Relaxed point defects in MgAl2Se4 (R-3m)

Each is one defect in a periodic cell, named by the atoms that it adds and removes. Nearby atoms may have rearranged, and its site needn't be the most stable one. Unless it was free, the lattice is the bulk crystal's, which may come from another functional.

One interstitial H atom (Al14HMg7Se28, charge +1), loosely relaxed in r2SCAN+rVV10:
50
Lattice="-9.6873 -3.3558 0 -7.7498 6.7116 0 -1.9375 -1.1186 -12.8975" pbc="T T T"
Mg -11.643 2.14 -12.86
Mg -15.5 2.227 -12.884
Mg -5.873 -1.06 -12.757
Mg -11.556 -4.325 -12.623
Se -11.615 -0.053 -11.455
Se -15.509 0.008 -11.486
Se -13.538 3.362 -11.486
Se -9.713 3.389 -11.511
Se -9.583 -3.299 -11.404
Se -7.805 0.045 -11.436
Se -3.911 0.036 -11.44
Al -15.511 0.025 -9.192
Al -11.639 0.01 -9.165
Al -13.561 3.374 -9.186
Al -9.698 3.379 -9.205
Al -9.68 -3.326 -9.112
Al -7.769 0.026 -9.146
Al -3.893 0.028 -9.14
Se -13.589 -1.094 -8.116
Se -9.705 -1.091 -8.09
Se -5.832 -1.108 -8.125
Se -15.489 2.247 -8.12
Se -11.627 2.257 -8.149
Se -7.769 2.274 -8.139
Se -9.703 5.603 -8.131
Se -9.678 -3.392 -4.813
Se -11.627 -0.064 -4.779
Se -7.754 -0.068 -4.765
Se -3.904 -0.037 -4.819
Se -13.564 3.306 -4.79
Se -9.692 3.26 -4.843
Se -5.808 3.298 -4.785
Al -9.71 5.52 -3.922
Al -15.499 2.181 -3.77
Al -11.635 2.172 -3.75
Al -9.7 -1.172 -3.711
Al -5.816 -1.177 -3.729
Al -7.753 2.176 -3.745
Al -3.876 2.185 -3.722
Se -9.647 5.498 -1.567
H -8.096 5.535 -1.593
Se -15.612 2.245 -1.462
Se -11.66 2.234 -1.46
Se -7.758 2.217 -1.454
Se -9.692 -1.161 -1.415
Se -5.725 -1.147 -1.435
Se -3.87 2.198 -1.43
Mg -11.63 0.017 -0.018
Mg -7.724 -0.009 -0.035
Mg -5.813 3.351 -0.014

One interstitial H atom (Al14HMg7Se28, charge -1), loosely relaxed in r2SCAN+rVV10:
50
Lattice="-9.6873 -3.3558 0 -7.7498 6.7116 0 -1.9375 -1.1186 -12.8975" pbc="T T T"
Mg -13.557 -1.096 -12.86
Mg -9.689 -1.117 -12.853
Mg -5.788 -1.128 -12.871
Mg -1.967 -1.128 -12.868
Mg -15.53 2.233 -12.859
Mg -7.737 2.221 -12.861
Mg -11.631 2.272 -12.871
Se -15.499 0.002 -11.465
Se -3.879 0.021 -11.471
Se -13.583 3.356 -11.477
Se -9.674 3.353 -11.478
Se -9.708 -3.357 -11.444
Se -11.618 0.024 -11.449
Se -7.741 -0.013 -11.449
H -11.63 4.461 -9.491
Al -3.883 -0.341 -9.187
Al -11.685 -0.069 -9.151
Al -15.496 0.006 -9.153
Al -9.962 3.536 -9.191
Al -13.253 3.556 -9.196
Al -9.575 -3.366 -9.144
Al -7.796 0.11 -9.15
Se -13.599 -1.244 -8.2
Se -15.371 2.265 -8.193
Se -7.835 2.34 -8.185
Se -9.695 -1.109 -8.142
Se -5.941 -1.031 -8.016
Se -11.618 2.129 -8.034
Se -9.567 5.658 -8.025
Se -9.674 -3.357 -4.77
Se -11.622 -0.017 -4.751
Se -3.883 -0.01 -4.772
Se -13.558 3.347 -4.757
Se -9.686 3.337 -4.776
Se -5.815 3.348 -4.771
Se -7.753 -0.003 -4.75
Al -9.687 -1.132 -3.695
Al -5.818 -1.13 -3.7
Al -15.502 2.223 -3.707
Al -11.625 2.225 -3.704
Al -7.752 2.232 -3.702
Al -3.885 2.223 -3.71
Al -9.688 5.58 -3.741
Se -9.69 5.595 -1.465
Se -9.688 -1.118 -1.414
Se -5.816 -1.116 -1.417
Se -15.514 2.228 -1.425
Se -11.632 2.246 -1.423
Se -7.757 2.236 -1.419
Se -3.87 2.234 -1.429

Si in place of one Al atom (Al13Mg7Se28Si, charge -1), relaxed in r2SCAN+rVV10:
49
Lattice="-9.6873 -3.3558 0 -7.7498 6.7116 0 -1.9375 -1.1186 -12.8975" pbc="T T T"
Mg -11.629 2.105 -12.865
Se -9.682 -3.386 -11.466
Se -15.497 -0.019 -11.48
Se -7.725 -0.021 -11.457
Se -3.876 -0.007 -11.461
Se -13.545 3.315 -11.478
Se -9.715 3.325 -11.455
Se -11.614 -0.079 -11.44
Al -9.688 -3.354 -9.183
Al -15.498 -0.001 -9.195
Al -11.622 -0.003 -9.156
Al -7.745 0.004 -9.173
Al -3.87 0.002 -9.174
Al -13.556 3.353 -9.191
Al -9.69 3.359 -9.164
Se -13.572 -1.118 -8.118
Se -9.682 -1.122 -8.114
Se -5.811 -1.127 -8.129
Se -15.498 2.235 -8.14
Se -11.636 2.236 -8.125
Se -7.745 2.24 -8.13
Se -9.69 5.596 -8.118
Se -9.669 -3.363 -4.768
Se -3.916 0.006 -4.754
Se -11.67 0.072 -4.822
Se -9.661 3.262 -4.847
Se -7.747 -0.026 -4.721
Se -13.546 3.351 -4.734
Se -5.838 3.37 -4.737
Al -9.778 -1.13 -3.781
Al -7.846 2.248 -3.766
Al -3.865 2.242 -3.779
Al -11.516 2.292 -3.778
Al -5.809 -1.117 -3.729
Al -15.515 2.246 -3.731
Si -1.935 0.364 -3.131
Se -11.621 2.22 -1.454
Se -9.671 5.533 -1.518
Se -9.662 -1.135 -1.446
Se -5.793 -1.134 -1.421
Se -15.505 2.22 -1.424
Se -7.761 2.217 -1.438
Se -3.898 2.216 -1.447
Mg -11.626 -0.017 -0.055
Mg -7.71 -0.016 -0.018
Mg -3.836 -0.042 -0.014
Mg -13.56 3.332 -0.044
Mg -5.837 3.338 -0.014
Mg -7.772 6.679 -0.005

Si in place of one Al atom (Al31Mg16Se64Si, charge +1), relaxed in r2SCAN+rVV10:
112
Lattice="-15.4997 0 0 -7.7498 -13.4231 0 -7.7498 4.4744 12.8975" pbc="T T T"
Mg -19.381 -13.416 0.002
Mg -15.498 -13.411 0.011
Mg -11.615 -13.416 0.001
Mg -21.306 -10.084 0.002
Mg -17.436 -10.071 0.002
Mg -13.561 -10.069 0.002
Mg -9.692 -10.083 0.002
Mg -7.749 -6.783 0.046
Mg -19.361 -6.723 0.011
Mg -15.5 -6.715 0.002
Mg -11.637 -6.721 0.012
Mg -17.423 -3.358 0.002
Mg -13.575 -3.356 0.002
Mg -9.744 -3.324 0.047
Mg -5.752 -3.326 0.046
Se -21.312 -12.309 1.43
Se -17.442 -12.31 1.43
Se -13.554 -12.309 1.429
Se -9.686 -12.308 1.43
Se -19.379 -8.956 1.43
Se -15.499 -8.952 1.428
Se -11.619 -8.955 1.43
Se -7.749 -8.989 1.446
Se -17.436 -5.59 1.43
Se -13.564 -5.589 1.43
Se -9.676 -5.59 1.402
Se -5.822 -5.591 1.402
Se -7.748 -2.252 1.402
Se -15.499 -2.238 1.43
Se -11.657 -2.221 1.447
Se -3.843 -2.221 1.446
Al -23.248 -8.956 3.734
Al -19.374 -8.949 3.718
Al -15.498 -8.945 3.714
Al -11.624 -8.949 3.718
Al -21.315 -5.588 3.699
Al -17.433 -5.588 3.718
Al -13.564 -5.588 3.718
Al -9.683 -5.587 3.699
Al -19.364 -2.228 3.734
Al -15.499 -2.232 3.716
Al -11.633 -2.228 3.735
Al -7.748 -2.237 3.699
Al -17.435 1.122 3.716
Al -13.562 1.122 3.716
Al -9.688 1.124 3.718
Al -5.808 1.124 3.717
Se -21.308 -10.069 4.779
Se -17.434 -10.063 4.767
Se -13.562 -10.063 4.768
Se -9.689 -10.069 4.778
Se -19.381 -6.704 4.752
Se -15.498 -6.709 4.767
Se -11.616 -6.703 4.752
Se -7.749 -6.706 4.751
Se -17.429 -3.353 4.778
Se -13.568 -3.352 4.778
Se -9.684 -3.353 4.751
Se -5.812 -3.353 4.75
Se -15.499 0.004 4.766
Se -11.626 0.01 4.778
Se -7.748 -0.005 4.753
Se -3.871 0.009 4.778
Se -27.109 -8.973 8.122
Se -23.25 -8.95 8.117
Se -19.389 -8.973 8.12
Se -15.498 -8.96 8.13
Se -25.18 -5.599 8.11
Se -21.319 -5.6 8.109
Se -17.432 -5.583 8.125
Se -13.565 -5.581 8.122
Se -23.247 -2.255 8.111
Se -19.382 -2.251 8.115
Se -11.616 -2.254 8.115
Se -21.29 1.1 8.121
Se -9.709 1.1 8.124
Se -15.5 -2.141 8.169
Se -17.34 1.053 8.174
Se -13.656 1.057 8.172
Al -17.441 -10.081 9.179
Al -13.557 -10.082 9.18
Al -25.166 -10.047 9.197
Al -21.331 -10.044 9.197
Al -23.249 -6.707 9.177
Al -19.386 -6.715 9.166
Al -15.497 -6.718 9.179
Al -11.611 -6.715 9.167
Al -21.323 -3.374 9.177
Al -17.474 -3.362 9.198
Al -13.523 -3.362 9.198
Al -9.672 -3.373 9.177
Al -19.39 -0.045 9.198
Si -15.497 -0.014 9.227
Al -11.611 -0.046 9.197
Al -7.749 -0.022 9.167
Se -27.121 -6.714 11.45
Se -19.376 -6.714 11.449
Se -23.249 -0.007 11.449
Se -15.499 -0.005 11.406
Se -23.248 -6.714 11.46
Se -15.499 -6.71 11.462
Se -25.185 -3.36 11.46
Se -21.312 -3.359 11.46
Se -17.432 -3.352 11.475
Se -13.566 -3.353 11.475
Se -19.363 -0.002 11.475
Se -11.632 -0.004 11.474
Se -17.43 3.344 11.474
Se -13.565 3.343 11.474
Se -9.69 3.35 11.462
Se -21.307 3.351 11.463
Mg -7.749 4.472 12.896

Si in place of one Al atom (Al13Mg7Se28Si, charge +1), relaxed in HSE06:
49
Lattice="-9.6873 -3.3558 0 -7.7498 6.7116 0 -1.9375 -1.1186 -12.8975" pbc="T T T"
Mg -11.569 -4.44 -12.858
Mg -13.571 -1.119 -12.888
Mg -9.688 -1.12 -12.892
Mg -15.493 2.23 -12.89
Mg -11.627 2.175 -12.852
Mg -7.748 2.245 -12.89
Mg -5.871 -1.085 -12.849
Se -9.651 -3.342 -11.473
Se -15.5 0.002 -11.482
Se -11.627 -0.034 -11.467
Se -7.781 0.027 -11.465
Se -3.875 -0.017 -11.511
Se -13.545 3.368 -11.504
Se -9.704 3.372 -11.513
Al -9.679 -3.332 -9.187
Al -15.497 0.016 -9.195
Al -11.624 0.009 -9.18
Al -7.759 0.025 -9.178
Al -3.872 0.022 -9.217
Al -13.562 3.372 -9.209
Al -9.688 3.373 -9.219
Se -5.81 -1.102 -8.17
Se -11.626 2.256 -8.164
Se -9.693 5.606 -8.176
Se -13.569 -1.112 -8.145
Se -9.69 -1.106 -8.125
Se -15.498 2.25 -8.149
Se -7.761 2.266 -8.149
Se -11.606 0.009 -4.778
Se -7.742 -0.009 -4.781
Se -13.598 3.334 -4.776
Se -5.784 3.303 -4.784
Se -9.781 -3.425 -4.724
Se -3.766 -0.086 -4.71
Se -9.683 3.444 -4.725
Al -5.838 -1.168 -3.693
Al -9.692 -1.109 -3.697
Al -15.505 2.167 -3.701
Al -11.665 2.234 -3.699
Al -7.714 2.216 -3.692
Al -3.837 2.234 -3.699
Si -9.679 5.56 -3.666
Se -9.69 5.591 -1.491
Se -9.695 -1.125 -1.426
Se -5.806 -1.123 -1.423
Se -15.506 2.233 -1.431
Se -11.622 2.239 -1.428
Se -7.756 2.239 -1.421
Se -3.872 2.228 -1.428

Si in place of one Al atom (Al13Mg7Se28Si, atomic moments summing to 0.6 μB), relaxed in HSE06:
49
Lattice="-9.6873 -3.3558 0 -7.7498 6.7116 0 -1.9375 -1.1186 -12.8975" pbc="T T T"
Mg -9.687 -1.133 -12.893
Mg -11.62 2.192 -12.886
Mg -7.742 2.229 -12.896
Se -9.673 -3.361 -11.46
Se -15.494 -0.006 -11.472
Se -11.624 -0.023 -11.461
Se -7.758 0.002 -11.465
Se -3.877 -0.023 -11.498
Se -13.548 3.358 -11.499
Se -9.697 3.363 -11.497
Al -9.684 -3.337 -9.178
Al -15.498 0.01 -9.19
Al -11.622 0.005 -9.179
Al -7.756 0.016 -9.183
Al -3.874 0.01 -9.207
Al -13.56 3.372 -9.209
Al -9.691 3.372 -9.206
Se -5.815 -1.108 -8.155
Se -15.494 2.246 -8.15
Se -11.63 2.25 -8.154
Se -13.568 -1.118 -8.142
Se -9.69 -1.107 -8.121
Se -7.761 2.256 -8.145
Se -9.695 5.601 -8.149
Se -7.788 0.01 -4.754
Se -5.818 3.378 -4.753
Se -9.561 -3.339 -4.743
Se -11.637 -0.03 -4.742
Se -4.003 0.024 -4.745
Se -13.507 3.346 -4.745
Se -9.665 3.32 -4.728
Si -9.693 5.619 -3.761
Al -9.683 -1.123 -3.703
Al -5.874 -1.129 -3.704
Al -15.439 2.244 -3.695
Al -11.601 2.208 -3.696
Al -7.738 2.234 -3.693
Al -3.919 2.238 -3.706
Se -9.687 5.569 -1.523
Se -9.692 -1.128 -1.415
Se -5.826 -1.134 -1.417
Se -15.494 2.224 -1.409
Se -11.617 2.224 -1.411
Se -7.743 2.224 -1.408
Se -3.874 2.225 -1.419
Mg -9.661 -3.346 -0.002
Mg -11.626 -0.009 -0.001
Mg -3.904 0.005 -0.007
Mg -13.562 3.344 -0.002

Si in place of one Al atom (Al13Mg7Se28Si, charge -1), relaxed in HSE06:
49
Lattice="-9.6873 -3.3558 0 -7.7498 6.7116 0 -1.9375 -1.1186 -12.8975" pbc="T T T"
Mg -11.631 2.091 -12.861
Se -9.689 -3.38 -11.476
Se -15.494 -0.02 -11.49
Se -7.722 -0.022 -11.47
Se -3.873 0.002 -11.466
Se -13.545 3.323 -11.494
Se -9.713 3.332 -11.479
Se -11.617 -0.098 -11.446
Al -9.687 -3.344 -9.196
Al -15.5 0.006 -9.208
Al -11.627 0.008 -9.167
Al -7.747 0.014 -9.189
Al -3.87 0.005 -9.185
Al -13.548 3.362 -9.207
Al -9.691 3.37 -9.189
Se -15.493 2.244 -8.161
Se -13.576 -1.116 -8.136
Se -9.687 -1.112 -8.133
Se -5.815 -1.121 -8.144
Se -11.629 2.246 -8.134
Se -7.752 2.25 -8.145
Se -9.687 5.601 -8.133
Se -11.676 0.057 -4.81
Se -9.652 3.255 -4.844
Se -9.669 -3.368 -4.715
Se -7.747 -0.034 -4.718
Se -3.915 -0.002 -4.703
Se -13.521 3.335 -4.699
Se -5.859 3.369 -4.718
Al -9.781 -1.123 -3.767
Al -7.856 2.228 -3.752
Al -3.875 2.245 -3.768
Al -11.491 2.271 -3.765
Al -5.822 -1.126 -3.715
Al -15.505 2.24 -3.715
Si -1.938 0.354 -3.113
Se -9.673 5.517 -1.516
Se -9.659 -1.133 -1.441
Se -5.781 -1.135 -1.411
Se -15.514 2.222 -1.411
Se -11.624 2.221 -1.445
Se -7.762 2.222 -1.427
Se -3.899 2.217 -1.445
Mg -11.627 -0.021 -0.064
Mg -7.709 -0.015 -0.026
Mg -3.829 -0.033 -0.018
Mg -13.563 3.332 -0.044
Mg -5.833 3.336 -0.02
Mg -7.777 6.689 -0.012

One Se vacancy (Al14Mg7Se27), relaxed in r2SCAN+rVV10:
48
Lattice="-9.6873 -3.3558 0 -7.7498 6.7116 0 -1.9375 -1.1186 -12.8975" pbc="T T T"
Mg -11.554 -4.433 -12.868
Mg -5.878 -1.079 -12.864
Mg -11.622 2.184 -12.883
Se -9.644 -3.328 -11.466
Se -15.501 0.004 -11.499
Se -11.623 -0.03 -11.464
Se -7.79 0.024 -11.466
Se -3.872 -0.021 -11.54
Se -13.541 3.369 -11.541
Se -9.703 3.375 -11.547
Al -9.678 -3.345 -9.18
Al -15.496 0.007 -9.212
Al -11.619 -0.003 -9.179
Al -7.759 0.017 -9.18
Al -3.864 -0.005 -9.233
Al -13.55 3.37 -9.234
Al -9.692 3.376 -9.239
Se -13.571 -1.135 -8.165
Se -5.805 -1.112 -8.176
Se -15.479 2.242 -8.167
Se -11.622 2.256 -8.174
Se -7.764 2.263 -8.164
Se -9.693 5.592 -8.166
Se -9.686 -1.116 -8.118
Se -11.614 -0.003 -4.783
Se -7.748 -0.003 -4.776
Se -5.81 3.345 -4.781
Se -13.559 3.364 -4.773
Se -9.744 -3.403 -4.651
Se -3.794 -0.042 -4.653
Se -9.686 3.435 -4.663
Al -9.68 -1.164 -3.759
Al -5.779 -1.092 -3.761
Al -15.515 2.249 -3.762
Al -11.592 2.241 -3.769
Al -7.789 2.245 -3.766
Al -3.878 2.202 -3.764
Al -9.686 5.576 -2.949
Se -5.789 -1.105 -1.45
Se -15.536 2.214 -1.451
Se -3.825 2.209 -1.453
Se -11.605 2.29 -1.458
Se -7.776 2.264 -1.454
Se -9.716 -1.144 -1.446
Mg -13.584 3.35 -0.054
Mg -5.789 3.331 -0.054
Mg -11.619 0.037 -0.038
Mg -7.76 0 -0.046

One Se vacancy (Al14Mg7Se27, charge -2), loosely relaxed in r2SCAN+rVV10:
48
Lattice="-9.6873 -3.3558 0 -7.7498 6.7116 0 -1.9375 -1.1186 -12.8975" pbc="T T T"
Mg -11.604 -4.436 -12.854
Mg -13.551 -1.094 -12.863
Mg -9.676 -1.074 -12.862
Mg -5.791 -1.076 -12.853
Mg -15.49 2.26 -12.877
Mg -11.605 2.314 -12.79
Mg -7.758 2.315 -12.802
Se -9.626 -3.31 -11.51
Se -11.623 0.032 -11.463
Se -7.753 0.047 -11.463
Se -3.876 0.036 -11.477
Se -13.574 3.396 -11.452
Se -15.465 0.019 -11.445
Se -9.678 3.463 -11.422
Al -3.83 -0.495 -9.164
Al -17.504 2.871 -9.207
Al -9.688 4.257 -9.159
Al -15.488 -0.178 -9.119
Al -11.648 -0.053 -9.131
Al -7.917 0.001 -9.142
Al -13.525 3.27 -9.128
Se -13.518 -1.373 -8.206
Se -9.767 -1.316 -8.207
Se -11.568 2.237 -8.193
Se -7.885 2.309 -8.206
Se -6.012 -1.184 -8.149
Se -15.384 2.076 -8.125
Se -9.68 -3.358 -4.803
Se -11.619 0.013 -4.791
Se -7.745 0.025 -4.779
Se -3.858 0.009 -4.801
Se -5.806 3.349 -4.793
Se -13.548 3.367 -4.798
Se -9.678 3.369 -4.793
Al -9.686 -1.116 -3.738
Al -5.805 -1.109 -3.736
Al -15.486 2.233 -3.743
Al -11.623 2.247 -3.722
Al -3.866 2.241 -3.723
Al -7.747 2.257 -3.704
Al -9.685 5.597 -3.723
Se -9.675 -1.085 -1.462
Se -5.794 -1.079 -1.46
Se -15.484 2.265 -1.47
Se -9.68 5.628 -1.454
Se -11.597 2.271 -1.44
Se -7.749 2.293 -1.42
Se -3.889 2.279 -1.444

One Se vacancy (Al14Mg7Se27, charge -1, atomic moments summing to 0.4 μB), relaxed in r2SCAN+rVV10:
48
Lattice="-9.6873 -3.3558 0 -7.7498 6.7116 0 -1.9375 -1.1186 -12.8975" pbc="T T T"
Mg -13.548 -1.102 -12.88
Mg -9.688 -1.086 -12.88
Mg -5.808 -1.107 -12.864
Mg -15.499 2.237 -12.88
Mg -11.624 2.287 -12.839
Mg -7.749 2.277 -12.843
Se -9.666 -3.339 -11.482
Se -15.471 -0.005 -11.45
Se -11.623 0.03 -11.465
Se -7.758 0.024 -11.462
Se -3.864 0.005 -11.475
Se -13.583 3.373 -11.454
Se -9.682 3.422 -11.445
Al -9.771 -3.684 -9.187
Al -3.779 -0.326 -9.177
Al -11.611 -0.003 -9.155
Al -7.86 0.015 -9.157
Al -9.694 4.011 -9.168
Al -15.479 -0.13 -9.139
Al -13.556 3.317 -9.144
Se -13.491 -1.287 -8.18
Se -9.743 -1.261 -8.173
Se -11.563 2.304 -8.187
Se -7.861 2.326 -8.183
Se -5.911 -1.133 -8.149
Se -15.436 2.119 -8.125
Se -9.688 -3.359 -4.79
Se -11.624 0.007 -4.78
Se -7.747 0.017 -4.774
Se -3.868 0.004 -4.777
Se -5.806 3.346 -4.784
Se -13.556 3.363 -4.786
Se -9.683 3.363 -4.79
Al -9.688 -1.116 -3.733
Al -5.816 -1.117 -3.721
Al -15.494 2.229 -3.739
Al -11.626 2.242 -3.723
Al -3.871 2.239 -3.712
Al -7.751 2.251 -3.709
Al -9.689 5.588 -3.722
Se -15.486 2.244 -1.459
Se -9.679 -1.105 -1.45
Se -5.812 -1.102 -1.438
Se -11.612 2.254 -1.438
Se -7.754 2.274 -1.423
Se -3.88 2.251 -1.427
Se -9.694 5.611 -1.447
Mg -17.424 3.359 -0.002

One Se vacancy (Al14Mg7Se27, charge +2), relaxed in r2SCAN+rVV10:
48
Lattice="-9.6873 -3.3558 0 -7.7498 6.7116 0 -1.9375 -1.1186 -12.8975" pbc="T T T"
Mg -11.471 -4.368 -12.634
Mg -5.961 -1.019 -12.629
Mg -11.604 2.073 -12.647
Se -15.492 0.007 -11.49
Se -13.534 3.365 -11.502
Se -11.627 -0.134 -11.402
Se -3.867 -0.017 -11.431
Se -7.876 0.088 -11.391
Se -9.699 3.409 -11.438
Se -9.565 -3.304 -11.346
Al -15.496 0.018 -9.201
Al -13.543 3.363 -9.193
Al -9.585 -3.29 -9.058
Al -11.622 -0.022 -9.116
Al -7.771 0.028 -9.103
Al -3.953 0.045 -9.125
Al -9.684 3.296 -9.13
Se -13.588 -1.101 -8.092
Se -5.839 -1.133 -8.106
Se -15.442 2.222 -8.093
Se -11.639 2.234 -8.113
Se -7.729 2.27 -8.088
Se -9.688 -1.084 -8.012
Se -9.689 5.612 -8.027
Al -9.691 5.573 -5.311
Se -9.588 -3.301 -4.883
Se -3.981 0.039 -4.876
Se -9.671 3.208 -4.914
Se -11.62 0.005 -4.757
Se -13.576 3.339 -4.76
Se -5.788 3.342 -4.752
Se -7.747 -0.007 -4.711
Al -5.826 -1.166 -3.697
Al -9.713 -1.114 -3.703
Al -15.512 2.195 -3.713
Al -7.716 2.242 -3.704
Al -3.837 2.228 -3.711
Al -11.643 2.256 -3.729
Se -9.732 -1.215 -1.406
Se -5.729 -1.092 -1.406
Se -3.831 2.149 -1.418
Se -15.604 2.25 -1.42
Se -11.55 2.332 -1.441
Se -7.808 2.315 -1.411
Mg -7.755 -0.005 -0.051
Mg -11.635 0.036 -0.031
Mg -13.571 3.337 -0.04
Mg -5.788 3.363 -0.027

Se in place of one Mg atom (Al14Mg6Se29), relaxed in r2SCAN+rVV10:
49
Lattice="-9.6873 -3.3558 0 -7.7498 6.7116 0 -1.9375 -1.1186 -12.8975" pbc="T T T"
Mg -9.652 -1.171 -12.753
Mg -5.82 -1.047 -12.757
Mg -11.548 2.214 -12.762
Mg -15.462 2.296 -12.758
Mg -13.638 -1.173 -12.72
Mg -7.816 2.222 -12.747
Se -9.745 -3.417 -11.472
Se -3.79 -0.068 -11.474
Se -9.684 3.482 -11.483
Se -15.525 0.021 -11.421
Se -11.634 -0.025 -11.427
Se -7.761 0.004 -11.382
Se -13.523 3.374 -11.43
Al -9.68 -3.338 -9.209
Al -3.882 0.02 -9.21
Al -9.686 3.361 -9.219
Al -15.5 0.009 -9.125
Al -11.627 0.011 -9.133
Al -7.748 0.017 -9.089
Al -13.558 3.369 -9.135
Se -13.569 -1.109 -8.102
Se -9.698 -1.111 -8.092
Se -5.806 -1.11 -8.095
Se -15.498 2.249 -8.108
Se -11.621 2.246 -8.113
Se -7.761 2.26 -8.091
Se -9.694 5.6 -8.13
Se -9.681 -3.367 -4.87
Se -11.674 0.017 -4.816
Se -7.707 0.005 -4.797
Se -3.904 0.024 -4.805
Se -9.674 3.293 -4.803
Se -5.817 3.309 -4.803
Se -13.504 3.371 -4.791
Al -9.703 -1.097 -3.869
Al -15.459 2.214 -3.85
Al -9.724 5.56 -3.855
Al -5.805 -1.127 -3.695
Al -11.608 2.221 -3.679
Al -7.747 2.222 -3.691
Al -3.882 2.231 -3.695
Se -9.738 -0.859 -1.549
Se -15.254 2.13 -1.53
Se -9.968 5.461 -1.546
Se -5.825 -1.128 -1.406
Se -11.553 2.183 -1.387
Se -7.73 2.213 -1.4
Se -3.905 2.253 -1.403
Se -9.679 -3.351 -1.346

Se in place of one Mg atom (Al32Mg15Se65, charge +2), relaxed in r2SCAN+rVV10:
112
Lattice="-15.4997 0 0 -7.7498 -13.4231 0 -7.7498 4.4744 12.8975" pbc="T T T"
Mg -11.713 -13.419 0.004
Mg -21.273 -10.012 0.002
Mg -9.726 -10 0.002
Mg -11.63 -6.716 -0.001
Mg -7.751 -6.701 0.004
Mg -3.881 -6.718 0
Mg -9.678 -3.372 0.003
Mg -5.832 -3.366 0.004
Mg -1.988 -3.425 0.002
Mg -11.552 -0.015 0.002
Mg -7.756 -0.005 0.001
Se -21.313 -12.313 1.41
Se -9.696 -12.304 1.41
Se -15.506 -8.954 1.446
Se -7.749 -8.964 1.423
Se -13.583 -5.607 1.448
Se -9.7 -5.605 1.428
Se -5.807 -5.6 1.43
Se -15.506 -2.252 1.408
Se -11.645 -2.244 1.42
Se -7.756 -2.232 1.43
Se -3.873 -2.23 1.423
Se -17.448 -12.293 1.451
Se -13.571 -12.288 1.453
Se -19.366 -8.963 1.452
Se -11.643 -8.964 1.451
Se -17.429 -5.602 1.451
Al -23.253 -8.935 3.712
Al -19.365 -8.943 3.741
Al -15.505 -8.947 3.732
Al -11.645 -8.939 3.74
Al -21.315 -5.592 3.719
Al -17.441 -5.606 3.74
Al -13.571 -5.604 3.737
Al -9.693 -5.591 3.718
Al -19.391 -2.239 3.712
Al -11.621 -2.241 3.709
Al -7.754 -2.233 3.719
Al -9.68 1.13 3.739
Al -5.831 1.132 3.741
Al -15.505 -2.233 3.754
Al -17.436 1.12 3.756
Al -13.571 1.117 3.755
Se -21.319 -10.07 4.761
Se -17.438 -10.064 4.795
Se -13.57 -10.061 4.794
Se -9.69 -10.067 4.761
Se -19.383 -6.708 4.787
Se -15.504 -6.713 4.793
Se -11.627 -6.705 4.785
Se -7.754 -6.71 4.769
Se -9.693 -3.353 4.767
Se -5.817 -3.353 4.77
Se -17.442 -3.348 4.76
Se -13.569 -3.349 4.758
Se -15.505 0 4.772
Se -11.634 0 4.759
Se -7.755 -0.002 4.787
Se -3.875 0.005 4.76
Se -27.135 -8.964 8.138
Se -23.256 -8.957 8.112
Se -19.376 -8.959 8.139
Se -15.506 -8.959 8.126
Se -25.194 -5.606 8.13
Se -21.318 -5.606 8.13
Se -17.442 -5.61 8.139
Se -13.568 -5.611 8.138
Se -19.384 -2.255 8.112
Se -11.628 -2.252 8.112
Se -23.256 -2.249 8.128
Se -15.505 -2.246 8.104
Se -21.321 1.108 8.137
Se -17.44 1.104 8.104
Se -13.572 1.106 8.105
Se -9.692 1.112 8.137
Al -17.439 -10.076 9.143
Al -13.574 -10.078 9.142
Al -15.505 -6.726 9.144
Al -25.18 -10.091 9.158
Al -21.331 -10.087 9.16
Al -23.256 -6.726 9.18
Al -19.391 -6.717 9.189
Al -11.621 -6.721 9.188
Al -21.318 -3.368 9.179
Al -17.439 -3.353 9.159
Al -13.571 -3.353 9.159
Al -9.695 -3.367 9.179
Al -19.365 -0.021 9.156
Al -15.505 -0.012 9.166
Al -11.645 -0.017 9.158
Al -7.758 -0.024 9.185
Se -17.426 -3.351 11.447
Se -13.583 -3.359 11.448
Se -19.366 0.005 11.445
Se -11.645 0.003 11.447
Se -17.442 3.33 11.446
Se -13.564 3.334 11.448
Se -27.138 -6.73 11.477
Se -23.254 -6.727 11.469
Se -19.366 -6.716 11.478
Se -15.505 -6.709 11.489
Se -25.203 -3.359 11.468
Se -21.309 -3.353 11.468
Se -23.262 0.005 11.474
Se -15.505 -0.005 11.452
Se -21.316 3.346 11.487
Se -9.701 3.353 11.489
Mg -25.179 -5.593 12.895
Mg -21.332 -5.586 12.894
Mg -23.259 -2.259 12.894
Mg -21.284 1.041 12.891
Se -7.759 4.467 12.896

One interstitial Al atom (Al15Mg7Se28, charge +3), relaxed in r2SCAN+rVV10:
50
Lattice="-9.6873 -3.3558 0 -7.7498 6.7116 0 -1.9375 -1.1186 -12.8975" pbc="T T T"
Mg -13.593 -1.035 -12.895
Mg -11.691 2.172 -12.889
Se -15.521 0.011 -11.414
Se -11.621 -0.013 -11.407
Se -7.75 0.004 -11.37
Se -9.687 3.299 -11.352
Se -13.559 3.368 -11.405
Se -9.639 -3.313 -11.35
Se -3.942 0.032 -11.342
Al -9.695 5.602 -10.931
Al -15.509 0.032 -9.121
Al -11.647 -0.011 -9.114
Al -7.756 0.009 -9.072
Al -13.548 3.352 -9.112
Al -9.515 -3.241 -9.006
Al -4.062 0.108 -8.997
Al -9.685 3.16 -9.009
Se -9.696 5.606 -8.322
Se -13.595 -1.061 -8.008
Se -9.705 -1.069 -7.991
Se -5.863 -1.147 -8
Se -15.463 2.236 -8.002
Se -11.658 2.201 -8.016
Se -7.71 2.228 -8.002
Se -11.661 0.003 -4.802
Se -7.733 0.035 -4.771
Se -3.909 -0.012 -4.784
Se -9.671 3.32 -4.814
Se -5.781 3.306 -4.781
Se -13.533 3.382 -4.806
Se -9.684 -3.369 -4.553
Al -9.699 -0.984 -3.768
Al -15.367 2.158 -3.781
Al -11.625 2.232 -3.761
Al -9.81 5.505 -3.766
Al -5.84 -1.123 -3.703
Al -3.862 2.202 -3.698
Al -7.736 2.254 -3.701
Mg -9.676 -3.367 -1.615
Se -15.317 2.126 -1.461
Se -11.627 2.237 -1.463
Se -5.899 -1.139 -1.4
Se -9.689 -0.928 -1.449
Se -3.81 2.168 -1.395
Se -7.743 2.322 -1.399
Se -9.856 5.493 -1.447
Mg -3.983 -0.042 -0.005
Mg -7.732 0.113 -0.01
Mg -13.481 3.342 -0.002
Mg -5.73 3.278 -0.011
